Relaxed structures from a DFT study of Rh(cyclo[CH2CH2CHCHCH2CHCHCH])(EtCp) adsorbed on Rh(111)

They can include metastable forms and reference structures, such as a clean host or a free molecule. Learned potentials proposed many of the starting structures, and made any amorphous part.

A slab (C15H20Rh101), relaxed in rev-vdW-DF2 with the first 50 atoms held:
136
Lattice="13.4753 0 0 -6.7377 11.67 0 0 0 25" pbc="T T F"
Rh 0 1.556 6
Rh 2.695 1.556 6
Rh 5.39 1.556 6
Rh 8.085 1.556 6
Rh 10.78 1.556 6
Rh -1.347 3.89 6
Rh 1.348 3.89 6
Rh 4.043 3.89 6
Rh 6.738 3.89 6
Rh 9.433 3.89 6
Rh -2.695 6.224 6
Rh 0 6.224 6
Rh 2.695 6.224 6
Rh 5.39 6.224 6
Rh 8.085 6.224 6
Rh -4.043 8.558 6
Rh -1.347 8.558 6
Rh 1.348 8.558 6
Rh 4.043 8.558 6
Rh 6.738 8.558 6
Rh -5.39 10.892 6
Rh -2.695 10.892 6
Rh 0 10.892 6
Rh 2.695 10.892 6
Rh 5.39 10.892 6
Rh 1.348 0.778 8.2
Rh 4.043 0.778 8.2
Rh 6.738 0.778 8.2
Rh 9.433 0.778 8.2
Rh 12.128 0.778 8.2
Rh 0 3.112 8.2
Rh 2.695 3.112 8.2
Rh 5.39 3.112 8.2
Rh 8.085 3.112 8.2
Rh 10.78 3.112 8.2
Rh -1.347 5.446 8.2
Rh 1.348 5.446 8.2
Rh 4.043 5.446 8.2
Rh 6.738 5.446 8.2
Rh 9.433 5.446 8.2
Rh -2.695 7.78 8.2
Rh 0 7.78 8.2
Rh 2.695 7.78 8.2
Rh 5.39 7.78 8.2
Rh 8.085 7.78 8.2
Rh -4.043 10.114 8.2
Rh -1.347 10.114 8.2
Rh 1.348 10.114 8.2
Rh 4.043 10.114 8.2
Rh 6.738 10.114 8.2
Rh 5.394 9.345 10.348
Rh 10.786 0.009 10.361
Rh 1.344 2.334 10.354
Rh 4.039 2.326 10.355
Rh 6.739 2.331 10.353
Rh 9.435 2.333 10.357
Rh -1.347 2.351 10.378
Rh -2.69 4.67 10.367
Rh -0.011 4.673 10.386
Rh 2.692 4.668 10.351
Rh 5.393 4.669 10.351
Rh 8.09 4.673 10.353
Rh -4.038 7.015 10.367
Rh -1.342 6.992 10.378
Rh 1.339 6.999 10.377
Rh 4.045 7.006 10.35
Rh 6.746 7.014 10.358
Rh -5.384 9.347 10.383
Rh -2.691 9.327 10.362
Rh -0.021 9.315 10.391
Rh 2.686 9.334 10.361
Rh -6.724 11.667 10.384
Rh -4.064 11.657 10.38
Rh -1.349 11.659 10.368
Rh 1.339 11.66 10.364
Rh 8.08 1.542 12.531
Rh -0.012 1.575 12.521
Rh 2.714 1.564 12.518
Rh 5.411 1.567 12.522
Rh 10.775 1.566 12.533
Rh 1.38 3.864 12.516
Rh 4.067 3.892 12.517
Rh 6.737 3.892 12.524
Rh 9.403 3.863 12.523
Rh -2.743 6.207 12.54
Rh 2.75 6.228 12.513
Rh 5.4 6.224 12.525
Rh 8.067 6.217 12.52
Rh -4.044 8.57 12.525
Rh 1.39 8.588 12.524
Rh 4.055 8.564 12.527
Rh 6.718 8.553 12.52
Rh -2.687 10.932 12.503
Rh 2.703 10.904 12.533
Rh 5.375 10.893 12.521
Rh -0.004 10.882 12.56
Rh -1.366 3.92 12.666
Rh 0.111 6.219 12.669
Rh -1.362 8.505 12.719
Rh -5.401 10.901 12.818
C -1.444 5.027 14.612
C -2.329 6.22 14.573
C -1.477 7.453 14.636
H 2.654 1.564 14.726
H 1.31 3.845 14.688
C -0.086 6.957 14.71
Rh -2.516 9.765 14.722
C -0.065 5.521 14.757
H -4.609 8.185 14.846
H 6.986 9.697 14.945
C -5.474 10.129 14.866
C -5.409 11.543 14.909
H 0.373 0.401 15.03
H 2.727 5.98 14.964
H -3.282 6.192 15.113
H 0.733 7.587 15.064
H 4.696 0.625 15.237
H -1.767 4.133 15.165
C -4.41 9.175 15.311
C 2.513 0.677 15.397
C 1.022 4.681 15.38
H -1.732 8.166 15.494
C 3.854 0.005 15.575
C 2.271 5.434 15.814
H 0.574 4.155 16.246
H 3.034 4.737 16.19
H 2.212 1.137 16.365
H 2.049 6.166 16.605
C -2.608 10.756 16.624
C -4.341 8.98 16.837
H -3.716 8.094 17.04
H -1.593 10.746 17.037
H 8.127 8.756 17.239
C -3.717 10.209 17.505
H -4.49 10.983 17.658
H -3.328 9.951 18.501

A slab (C15H20Rh101), relaxed in rev-vdW-DF2 with the first 50 atoms held:
136
Lattice="13.4753 0 0 -6.7377 11.67 0 0 0 25" pbc="T T F"
Rh 0 1.556 6
Rh 2.695 1.556 6
Rh 5.39 1.556 6
Rh 8.085 1.556 6
Rh 10.78 1.556 6
Rh -1.347 3.89 6
Rh 1.348 3.89 6
Rh 4.043 3.89 6
Rh 6.738 3.89 6
Rh 9.433 3.89 6
Rh -2.695 6.224 6
Rh 0 6.224 6
Rh 2.695 6.224 6
Rh 5.39 6.224 6
Rh 8.085 6.224 6
Rh -4.043 8.558 6
Rh -1.347 8.558 6
Rh 1.348 8.558 6
Rh 4.043 8.558 6
Rh 6.738 8.558 6
Rh -5.39 10.892 6
Rh -2.695 10.892 6
Rh 0 10.892 6
Rh 2.695 10.892 6
Rh 5.39 10.892 6
Rh 1.348 0.778 8.2
Rh 4.043 0.778 8.2
Rh 6.738 0.778 8.2
Rh 9.433 0.778 8.2
Rh 12.128 0.778 8.2
Rh 0 3.112 8.2
Rh 2.695 3.112 8.2
Rh 5.39 3.112 8.2
Rh 8.085 3.112 8.2
Rh 10.78 3.112 8.2
Rh -1.347 5.446 8.2
Rh 1.348 5.446 8.2
Rh 4.043 5.446 8.2
Rh 6.738 5.446 8.2
Rh 9.433 5.446 8.2
Rh -2.695 7.78 8.2
Rh 0 7.78 8.2
Rh 2.695 7.78 8.2
Rh 5.39 7.78 8.2
Rh 8.085 7.78 8.2
Rh -4.043 10.114 8.2
Rh -1.347 10.114 8.2
Rh 1.348 10.114 8.2
Rh 4.043 10.114 8.2
Rh 6.738 10.114 8.2
Rh -0.004 4.677 10.348
Rh 2.698 0.001 10.352
Rh 5.399 0 10.38
Rh 8.08 0.002 10.368
Rh 10.776 0.003 10.351
Rh 13.473 0.001 10.355
Rh -1.353 2.345 10.356
Rh 1.348 2.338 10.353
Rh 4.054 2.329 10.371
Rh 6.731 2.324 10.382
Rh 9.431 2.347 10.367
Rh 5.411 4.647 10.391
Rh 2.703 4.667 10.362
Rh 8.083 4.661 10.361
Rh 10.771 4.678 10.382
Rh -4.02 6.991 10.38
Rh -1.363 7 10.39
Rh 1.341 7.01 10.359
Rh 4.051 6.993 10.365
Rh 6.741 6.991 10.368
Rh -5.386 9.328 10.357
Rh -2.69 9.337 10.354
Rh 2.694 9.335 10.356
Rh 5.391 9.333 10.355
Rh -0.002 9.352 10.377
Rh 8.133 1.546 12.537
Rh -0.009 1.558 12.526
Rh 2.646 1.551 12.514
Rh 10.801 1.55 12.518
Rh -1.33 3.886 12.516
Rh 1.335 3.895 12.522
Rh 4.006 3.916 12.521
Rh 9.431 3.903 12.529
Rh 0.016 6.227 12.522
Rh 2.686 6.236 12.53
Rh 8.082 6.26 12.505
Rh 4.051 8.547 12.53
Rh -4.053 8.569 12.521
Rh -1.336 8.582 12.528
Rh 1.353 8.568 12.53
Rh 6.723 8.567 12.52
Rh -5.405 10.895 12.526
Rh -2.733 10.87 12.52
Rh 2.725 10.869 12.517
Rh 5.394 10.893 12.526
Rh 5.398 6.218 12.555
Rh 5.283 1.553 12.67
Rh 6.747 3.834 12.726
Rh 0.018 10.922 12.658
Rh -2.686 6.232 12.823
C 6.89 0.306 14.61
C 7.731 1.529 14.576
C 6.84 2.731 14.641
C 5.508 0.768 14.714
C 5.451 2.205 14.738
Rh 7.903 5.092 14.723
H -4.004 8.565 14.74
H 9.993 3.513 14.862
H 4.188 3.956 14.862
H -1.604 5.024 14.949
C -2.619 5.457 14.875
C -2.685 6.87 14.917
H -1.73 7.399 15.037
H 4.688 0.13 15.053
H 8.689 1.536 15.109
H 7.424 7.622 15.233
H 0.496 11.084 15.15
H 3.387 2.421 15.255
C 9.793 4.503 15.324
C 4.33 2.979 15.379
C -3.869 7.674 15.405
H 7.099 3.465 15.475
C 8.263 7.003 15.577
H -3.571 8.127 16.376
C 7.981 6.085 16.625
C 9.716 4.313 16.849
C 4.591 3.25 16.869
H 9.094 3.424 17.049
H 5.484 3.877 17.013
H 6.963 6.078 17.031
H 3.736 3.776 17.316
H 10.722 4.093 17.258
H 4.742 2.307 17.418
C 9.084 5.54 17.514
H -3.622 6.316 17.675
H 8.687 5.279 18.506

A slab (C15H20Rh101), relaxed in rev-vdW-DF2 with the first 50 atoms held:
136
Lattice="13.4753 0 0 -6.7377 11.67 0 0 0 25" pbc="T T F"
Rh 0 1.556 6
Rh 2.695 1.556 6
Rh 5.39 1.556 6
Rh 8.085 1.556 6
Rh 10.78 1.556 6
Rh -1.347 3.89 6
Rh 1.348 3.89 6
Rh 4.043 3.89 6
Rh 6.738 3.89 6
Rh 9.433 3.89 6
Rh -2.695 6.224 6
Rh 0 6.224 6
Rh 2.695 6.224 6
Rh 5.39 6.224 6
Rh 8.085 6.224 6
Rh -4.043 8.558 6
Rh -1.347 8.558 6
Rh 1.348 8.558 6
Rh 4.043 8.558 6
Rh 6.738 8.558 6
Rh -5.39 10.892 6
Rh -2.695 10.892 6
Rh 0 10.892 6
Rh 2.695 10.892 6
Rh 5.39 10.892 6
Rh 1.348 0.778 8.2
Rh 4.043 0.778 8.2
Rh 6.738 0.778 8.2
Rh 9.433 0.778 8.2
Rh 12.128 0.778 8.2
Rh 0 3.112 8.2
Rh 2.695 3.112 8.2
Rh 5.39 3.112 8.2
Rh 8.085 3.112 8.2
Rh 10.78 3.112 8.2
Rh -1.347 5.446 8.2
Rh 1.348 5.446 8.2
Rh 4.043 5.446 8.2
Rh 6.738 5.446 8.2
Rh 9.433 5.446 8.2
Rh -2.695 7.78 8.2
Rh 0 7.78 8.2
Rh 2.695 7.78 8.2
Rh 5.39 7.78 8.2
Rh 8.085 7.78 8.2
Rh -4.043 10.114 8.2
Rh -1.347 10.114 8.2
Rh 1.348 10.114 8.2
Rh 4.043 10.114 8.2
Rh 6.738 10.114 8.2
Rh 5.393 0.004 10.35
Rh 8.085 0.016 10.378
Rh 10.78 -0.001 10.355
Rh 1.35 2.334 10.355
Rh 4.054 2.342 10.358
Rh 6.759 2.335 10.381
Rh 9.409 2.33 10.396
Rh 12.12 2.333 10.359
Rh -0.001 4.669 10.353
Rh 2.7 4.67 10.353
Rh 5.39 4.697 10.379
Rh 8.073 4.678 10.375
Rh 10.768 4.665 10.359
Rh -1.355 7 10.359
Rh 1.353 7.003 10.356
Rh 4.054 6.995 10.377
Rh 6.737 6.992 10.388
Rh 9.412 6.989 10.381
Rh -2.7 9.33 10.359
Rh 0.004 9.341 10.357
Rh 2.706 9.336 10.373
Rh 5.398 9.326 10.363
Rh 8.083 9.325 10.368
Rh -4.042 11.666 10.356
Rh 6.738 11.664 10.354
Rh 5.372 1.547 12.514
Rh 0.011 1.557 12.524
Rh 2.694 1.552 12.526
Rh 10.806 1.563 12.523
Rh -1.33 3.894 12.519
Rh 1.344 3.885 12.528
Rh 4.022 3.881 12.526
Rh 6.686 3.867 12.502
Rh 9.475 3.913 12.52
Rh -2.673 6.219 12.527
Rh 0.003 6.225 12.529
Rh 2.672 6.209 12.524
Rh 1.341 8.549 12.529
Rh -4.01 8.572 12.524
Rh -1.335 8.559 12.528
Rh 4.018 8.57 12.524
Rh -5.383 10.908 12.524
Rh -2.692 10.894 12.527
Rh -0.013 10.876 12.521
Rh 2.703 10.875 12.521
Rh 5.404 10.902 12.521
Rh 6.765 8.562 12.57
Rh 5.372 6.199 12.737
Rh 8.118 6.253 12.772
Rh 8.1 1.531 12.865
C 5.415 7.349 14.622
C 6.723 8.023 14.59
Rh 7.969 4.012 14.657
H 10.826 1.657 14.791
C 7.76 6.972 14.823
H 6.73 0.398 14.879
C 8.791 0.972 14.881
C 7.404 1.275 14.92
C 5.61 5.947 14.886
H 4.484 7.884 14.852
H -3.981 8.241 14.923
H 2.291 11.565 14.869
H 5.763 2.623 15
H 6.839 9.002 15.078
H 10.568 3.906 15.318
H 4.818 5.306 15.279
C 7.031 5.755 15.319
C 9.931 1.793 15.445
C 6.773 2.518 15.442
H -3.689 6.589 15.464
C 9.044 7.404 15.503
C 9.739 3.279 15.671
H 10.231 1.317 16.405
H 7.102 5.611 16.414
C 8.919 3.785 16.691
C 6.688 2.687 16.958
C 8.845 7.872 16.952
H 8.156 8.727 17.007
H 9.131 4.792 17.059
H 6.061 3.57 17.165
H 6.168 1.82 17.412
H -3.67 8.184 17.388
C 8.078 2.885 17.571
H 8.433 7.07 17.583
H 8.572 1.904 17.68
H 7.996 3.309 18.582

A slab (C15H20Rh101), relaxed in rev-vdW-DF2 with the first 50 atoms held:
136
Lattice="13.4753 0 0 -6.7377 11.67 0 0 0 25" pbc="T T F"
Rh 0 1.556 6
Rh 2.695 1.556 6
Rh 5.39 1.556 6
Rh 8.085 1.556 6
Rh 10.78 1.556 6
Rh -1.347 3.89 6
Rh 1.348 3.89 6
Rh 4.043 3.89 6
Rh 6.738 3.89 6
Rh 9.433 3.89 6
Rh -2.695 6.224 6
Rh 0 6.224 6
Rh 2.695 6.224 6
Rh 5.39 6.224 6
Rh 8.085 6.224 6
Rh -4.043 8.558 6
Rh -1.347 8.558 6
Rh 1.348 8.558 6
Rh 4.043 8.558 6
Rh 6.738 8.558 6
Rh -5.39 10.892 6
Rh -2.695 10.892 6
Rh 0 10.892 6
Rh 2.695 10.892 6
Rh 5.39 10.892 6
Rh 1.348 0.778 8.2
Rh 4.043 0.778 8.2
Rh 6.738 0.778 8.2
Rh 9.433 0.778 8.2
Rh 12.128 0.778 8.2
Rh 0 3.112 8.2
Rh 2.695 3.112 8.2
Rh 5.39 3.112 8.2
Rh 8.085 3.112 8.2
Rh 10.78 3.112 8.2
Rh -1.347 5.446 8.2
Rh 1.348 5.446 8.2
Rh 4.043 5.446 8.2
Rh 6.738 5.446 8.2
Rh 9.433 5.446 8.2
Rh -2.695 7.78 8.2
Rh 0 7.78 8.2
Rh 2.695 7.78 8.2
Rh 5.39 7.78 8.2
Rh 8.085 7.78 8.2
Rh -4.043 10.114 8.2
Rh -1.347 10.114 8.2
Rh 1.348 10.114 8.2
Rh 4.043 10.114 8.2
Rh 6.738 10.114 8.2
Rh 0.001 0.01 10.356
Rh 2.691 0.016 10.362
Rh 5.387 0.003 10.356
Rh 8.085 0.006 10.359
Rh 10.778 0.003 10.352
Rh -1.343 2.343 10.351
Rh 4.035 2.346 10.372
Rh 6.734 2.34 10.353
Rh 9.432 2.347 10.373
Rh 1.346 2.369 10.399
Rh -2.704 4.682 10.388
Rh 0.012 4.671 10.371
Rh 2.687 4.671 10.384
Rh 5.38 4.668 10.371
Rh 8.094 4.661 10.363
Rh -4.025 6.988 10.378
Rh -1.343 6.998 10.374
Rh 1.383 6.991 10.37
Rh 4.036 6.996 10.376
Rh 6.738 6.989 10.374
Rh -5.383 9.332 10.364
Rh -2.697 9.334 10.355
Rh 0.005 9.329 10.356
Rh 2.694 9.332 10.353
Rh 5.39 9.332 10.354
Rh -0.019 1.536 12.533
Rh 2.679 1.528 12.524
Rh 5.394 1.543 12.522
Rh 10.766 1.53 12.514
Rh 8.077 1.554 12.529
Rh -1.39 3.816 12.474
Rh 6.737 3.867 12.518
Rh 8.062 6.211 12.517
Rh -0.017 6.279 12.498
Rh 5.414 6.252 12.524
Rh -4.046 8.565 12.53
Rh -1.346 8.595 12.521
Rh 1.341 8.573 12.52
Rh 4.047 8.588 12.527
Rh 6.734 8.575 12.529
Rh -5.396 10.886 12.529
Rh -2.7 10.897 12.529
Rh 0.001 10.9 12.53
Rh 2.688 10.895 12.524
Rh 5.389 10.891 12.53
Rh 4.036 3.869 12.573
Rh 9.43 3.909 12.694
Rh 2.696 6.247 12.712
Rh -2.671 6.234 12.757
Rh 1.303 3.903 12.853
C 3.667 4.095 14.627
Rh -0.973 5.163 14.59
C 3.637 5.566 14.661
H 8.185 5.841 14.682
H -3.777 7.684 14.66
C 2.267 3.647 14.772
C 9.58 4.193 14.815
C 2.284 6.038 14.828
C -3.296 6.676 14.758
H 11.177 2.732 14.872
C 1.422 4.821 14.894
H 4.514 6.153 14.947
H 1.114 7.842 14.995
H 3.581 8.557 14.976
H 4.476 3.549 15.125
H 8.809 3.455 15.111
H 2.016 2.678 15.208
C 9.169 5.619 15.172
H -1.463 7.667 15.172
C 10.92 3.729 15.265
C -2.011 6.755 15.473
C 1.894 7.3 15.57
H 0.621 4.793 15.69
C 3.046 8.245 15.895
H 8.932 5.714 16.256
C -1.789 4.124 16.382
H 2.67 9.162 16.371
H 1.401 6.989 16.513
H 3.779 7.78 16.571
H -1.039 3.392 16.703
C -1.94 6.563 16.986
H -0.924 6.845 17.309
C -2.226 5.121 17.435
H -2.628 7.279 17.479
H 10.18 4.984 17.659
H -1.691 4.914 18.374
